Relaxed surfaces of TbIrGa3 (Pnma)

Miller indices refer to the conventional cell with roughly a = 8.3 Å, b = 4.1 Å, c = 10.6 Å. A slab's termination, or an adsorbate's site, needn't be the most stable one. Unless it was free, the lattice is the bulk crystal's, which may come from another functional.

A (101) slab with S added as an adsorbate (Ga48Ir16STb16), relaxed in HSE06+D4 with the first 56 atoms held:
81
Lattice="8.4525 0 0 0 13.4729 0 0 0 27.6144" pbc="T T F"
Ga 3.17 2.514 6.428
Ga 7.396 2.514 6.428
Ga 3.17 9.608 6.393
Ga 7.396 9.608 6.393
Tb 3.17 6.923 7.465
Tb 7.396 6.923 7.465
Ir 1.057 2.325 7.595
Ir 5.283 2.325 7.595
Tb 3.17 13.276 7.787
Tb 7.396 13.276 7.787
Ga 1.057 4.614 8.158
Ga 5.283 4.614 8.158
Ga 1.057 8.885 8.211
Ga 5.283 8.885 8.211
Ir 3.17 10.238 8.793
Ir 7.396 10.238 8.793
Ga 1.057 11.532 8.825
Ga 5.283 11.532 8.825
Ga 3.17 2.71 9.154
Ga 7.396 2.71 9.154
Ga 1.057 0.679 9.529
Ga 5.283 0.679 9.529
Ir 1.057 6.64 9.468
Ir 5.283 6.64 9.468
Ga 3.17 8.029 10.227
Ga 7.396 8.029 10.227
Ga 3.17 5.246 10.333
Ga 7.396 5.246 10.333
Ga 3.17 11.878 10.75
Ga 7.396 11.878 10.75
Ir 3.17 0.909 10.96
Ir 7.396 0.909 10.96
Tb 1.057 3.291 11.187
Tb 5.283 3.291 11.187
Tb 1.057 9.692 11.39
Tb 5.283 9.692 11.39
Ga 1.057 6.364 11.936
Ga 5.283 6.364 11.936
Ga 1.057 0.009 12.127
Ga 5.283 0.009 12.127
Ga 3.17 8.336 12.987
Ga 7.396 8.336 12.987
Ga 3.17 1.98 13.179
Ga 7.396 1.98 13.179
Tb 3.17 12.126 13.725
Tb 7.396 12.126 13.725
Tb 3.17 5.053 13.927
Tb 7.396 5.053 13.927
Ir 1.057 7.436 14.154
Ir 5.283 7.436 14.154
Ga 1.057 9.939 14.364
Ga 5.283 9.939 14.364
Ga 1.057 3.099 14.781
Ga 5.283 3.099 14.781
Ga 1.057 0.315 14.888
Ga 5.283 0.315 14.888
Ir 3.17 1.681 15.618
Ir 7.396 1.72 15.62
Ga 3.17 7.647 15.581
Ga 7.395 7.639 15.554
Ga 1.058 5.621 15.916
Ga 5.282 5.619 15.916
Ga 7.396 10.204 16.112
Ga 3.169 10.224 16.251
Ir 1.083 11.622 16.269
Ir 5.261 11.617 16.26
Ga 7.391 12.961 16.693
Ga 3.176 12.821 16.848
Ga 3.162 3.701 16.914
Ga 7.404 3.683 16.979
Tb 1.019 8.501 17.34
Tb 5.32 8.499 17.344
Ir 3.17 5.986 17.462
Ir 7.396 5.989 17.455
Tb 1.182 1.222 17.703
Tb 5.16 1.245 17.7
Ga 0.184 11.367 18.54
Ga 5.283 5.748 18.615
Ga 1.058 5.751 18.616
Ga 6.104 11.372 18.555
S 3.179 0.305 19.165
